Relaxed structures: Pca21 ZrO2(100) on I41/a CaMoO4(001)

1 cell of ZrO2(100) on 1 of CaMoO4(001), with [010] along [100]; the film is strained by +2.9% and +2.4% in the plane and −1.6% along its normal. The learned potential PET-MAD placed the film on the substrate, for up to three pairs of terminations. DFT then relaxed up to 6 Å on each side of the interface, with the rest of the substrate held and the rest of the film rigid, and the same atoms of each slab alone.

The interface (7 Ca, 7 Mo, 56 O and 14 Zr atoms), relaxed in r2SCAN+rVV10:
84
Lattice="5.2092 0 0 0 5.2092 0 0 0 50.4" pbc="T T F"
O 4.327 1.164 6.588
O 0.876 4.057 6.586
Mo 5.205 0.004 7.561
Ca 2.602 2.605 7.614
O 1.283 0.893 8.465
O 3.923 4.317 8.464
O 3.955 1.758 9.4
O 1.255 3.451 9.403
Ca 2.603 0 10.338
Mo 0 2.604 10.342
O 0.802 1.357 11.314
O 4.406 3.852 11.314
O 3.404 1.343 12.223
O 1.805 3.866 12.223
Ca 0 0 13.191
Mo 2.605 2.605 13.191
O 1.343 1.805 14.159
O 3.866 3.404 14.159
O 3.866 0.799 15.049
O 1.343 4.41 15.049
Mo 2.605 0 16.017
Ca 0 2.605 16.017
O 1.805 1.262 16.985
O 3.404 3.947 16.985
O 4.41 1.262 17.876
O 0.799 3.947 17.876
Mo 0 0 18.844
Ca 2.605 2.605 18.844
O 1.262 0.799 19.812
O 3.947 4.41 19.812
O 3.928 1.813 20.716
O 1.284 3.393 20.702
Ca 2.6 0.002 21.678
Mo 0 2.612 21.657
O 0.741 1.329 22.641
O 4.441 3.899 22.596
O 1.825 3.744 23.537
O 3.317 1.372 23.623
Ca 0.022 0.029 24.51
Mo 2.595 2.615 24.644
O 3.999 3.479 25.359
O 1.447 1.544 25.64
O 1.351 4.024 26.128
O 4.059 1.036 26.397
Zr 0.055 2.692 27.094
Zr 2.547 0.068 27.315
O 3.613 3.57 27.959
O 1.135 1.35 28.303
O 1.128 3.938 28.688
O 3.596 0.922 29.073
Zr 2.517 2.684 29.667
Zr 0.044 0.059 29.941
O 4.209 3.476 30.535
O 1.441 1.358 30.96
O 1.452 3.959 31.235
O 4.225 0.835 31.693
Zr 0.054 2.679 32.244
Zr 2.498 0.074 32.552
O 3.536 3.437 33.103
O 1.096 1.35 33.596
O 1.095 3.955 33.793
O 3.536 0.833 34.286
Zr 2.5 2.679 34.835
Zr 0.053 0.075 35.147
O 4.223 3.442 35.698
O 1.451 1.365 36.189
O 1.453 3.97 36.386
O 4.225 0.835 36.879
Zr 0.054 2.679 37.429
Zr 2.498 0.074 37.738
O 3.536 3.437 38.288
O 1.105 1.344 38.713
O 1.115 3.959 39.074
O 3.567 0.897 39.445
Zr 2.527 2.646 40.055
Zr 0.027 0.078 40.32
O 4.085 3.621 40.936
O 1.359 1.366 41.235
O 1.333 4.002 41.83
O 4.047 1.112 42.044
Zr 5.168 2.674 42.736
Zr 2.497 0.138 42.864
O 3.842 3.899 43.613
O 1.279 1.414 43.794

The strained slab of Pca21 ZrO2(100) alone (28 O and 14 Zr atoms), relaxed in r2SCAN+rVV10:
42
Lattice="5.2092 0 0 0 5.2092 0 0 0 30.72" pbc="T T F"
O 1.286 4.069 6.557
O 3.937 1.328 6.758
Zr 0.075 2.794 7.478
Zr 2.609 0.107 7.617
O 3.726 3.748 8.311
O 1.237 1.449 8.508
O 1.201 4.008 9.11
O 3.663 1.024 9.428
Zr 2.52 2.703 10.03
Zr 0.016 0.052 10.297
O 4.199 3.508 10.906
O 1.426 1.371 11.271
O 1.447 3.958 11.635
O 4.221 0.837 12.064
Zr 0.05 2.681 12.615
Zr 2.494 0.076 12.923
O 3.532 3.44 13.474
O 1.092 1.353 13.967
O 1.091 3.958 14.164
O 3.532 0.836 14.657
Zr 2.496 2.681 15.206
Zr 0.049 0.077 15.518
O 4.22 3.444 16.069
O 1.447 1.368 16.56
O 1.449 3.972 16.757
O 4.221 0.837 17.25
Zr 0.05 2.681 17.8
Zr 2.494 0.076 18.108
O 3.532 3.44 18.659
O 1.101 1.347 19.084
O 1.111 3.962 19.444
O 3.564 0.9 19.816
Zr 2.523 2.648 20.426
Zr 0.023 0.08 20.691
O 4.082 3.624 21.307
O 1.355 1.369 21.606
O 1.329 4.004 22.201
O 4.043 1.115 22.415
Zr 5.164 2.676 23.107
Zr 2.494 0.14 23.235
O 3.838 3.902 23.983
O 1.275 1.416 24.165
